Relaxed structures from a DFT study of Mo on Ti's site in TiSi2 (Fddd)

They can include metastable forms and reference structures, such as a clean host or a free molecule. Learned potentials proposed many of the starting structures, and made any amorphous part.

A periodic cell (MoSi64Ti31), relaxed in PBEsol:
96
Lattice="0 8.1787 -8.4994 0 -8.1787 -8.4994 -9.5211 8.1787 0" pbc="T T T"
Si -1.191 -0.695 -14.876
Ti -1.191 2.047 -14.876
Si -3.575 3.386 -14.873
Si -5.95 4.803 -14.876
Ti -8.336 6.13 -14.879
Si -8.328 8.886 -14.873
Si -2.385 1.34 -12.753
Ti -7.146 4.088 -12.754
Si -4.765 5.43 -12.753
Si -7.139 6.842 -12.753
Si -9.518 10.932 -12.753
Si -0.001 -2.754 -12.746
Si -2.382 -1.335 -12.749
Ti -0.002 -0.003 -12.748
Si -4.762 2.754 -12.748
Ti -2.38 4.096 -12.748
Si -7.141 9.517 -12.748
Si -1.198 -4.794 -10.624
Ti -1.193 -2.043 -10.626
Si -3.573 -0.709 -10.63
Si -5.952 0.711 -10.626
Si -1.198 0.709 -10.628
Ti -8.335 2.044 -10.628
Ti -3.568 2.044 -10.624
Si -5.952 3.387 -10.626
Si -1.185 3.384 -10.628
Si -8.329 4.801 -10.626
Si -3.575 4.801 -10.626
Ti -5.952 6.136 -10.626
Ti -1.19 6.136 -10.626
Si -8.329 7.471 -10.626
Si -3.575 7.471 -10.626
Si -5.952 8.885 -10.626
Ti -8.335 10.228 -10.624
Si -8.331 12.98 -10.63
Si -2.385 -5.425 -8.499
Ti -0.002 -4.083 -8.504
Si -2.382 -2.75 -8.503
Si -4.759 -1.336 -8.504
Si -0.001 -1.332 -8.506
Ti -7.138 0.004 -8.5
Ti -2.38 0.002 -8.502
Si -9.518 1.339 -8.499
Si -4.761 1.343 -8.504
Si -7.141 2.754 -8.504
Si -2.391 2.781 -8.496
Ti -4.757 4.088 -8.498
Ti -0.002 4.09 -8.502
Si -7.138 5.43 -8.499
Si -2.381 5.425 -8.506
Si -4.765 6.842 -8.499
Si 0 6.843 -8.503
Ti -7.146 8.183 -8.498
Ti -2.38 8.176 -8.504
Si -9.512 9.49 -8.496
Si -4.762 9.517 -8.504
Si -7.143 10.928 -8.503
Ti -4.765 12.267 -8.5
Si -7.145 13.608 -8.504
Si -1.191 -3.391 -6.376
Ti -3.568 -2.037 -6.379
Si -5.954 -0.71 -6.376
Si -1.191 -0.7 -6.376
Si -3.58 0.706 -6.384
Ti -5.951 2.046 -6.376
Mo -1.191 2.046 -6.376
Si -8.328 3.386 -6.378
Si -3.58 3.387 -6.369
Si -5.954 4.803 -6.376
Si -1.191 4.792 -6.376
Ti -8.336 6.142 -6.373
Ti -3.567 6.13 -6.373
Si -5.95 7.468 -6.376
Si -8.324 8.884 -6.369
Si -3.575 8.886 -6.378
Ti -5.953 10.225 -6.376
Si -8.324 11.565 -6.384
Ti -4.757 0.005 -4.255
Ti -0.002 0.002 -4.25
Si -2.391 1.312 -4.257
Ti -7.138 4.089 -4.252
Ti -2.38 4.091 -4.25
Ti -4.765 8.183 -4.252
Si -9.513 10.96 -4.257
Si 0 -2.75 -4.249
Si -2.381 -1.332 -4.246
Si -4.761 2.75 -4.249
Si -4.759 5.429 -4.248
Si -7.144 6.842 -4.248
Si -7.143 9.522 -4.249
Si -1.185 0.709 -2.125
Ti -3.568 2.05 -2.129
Si -5.952 3.383 -2.126
Si -3.573 4.802 -2.123
Ti -5.952 6.136 -2.126
Si -8.331 7.47 -2.123
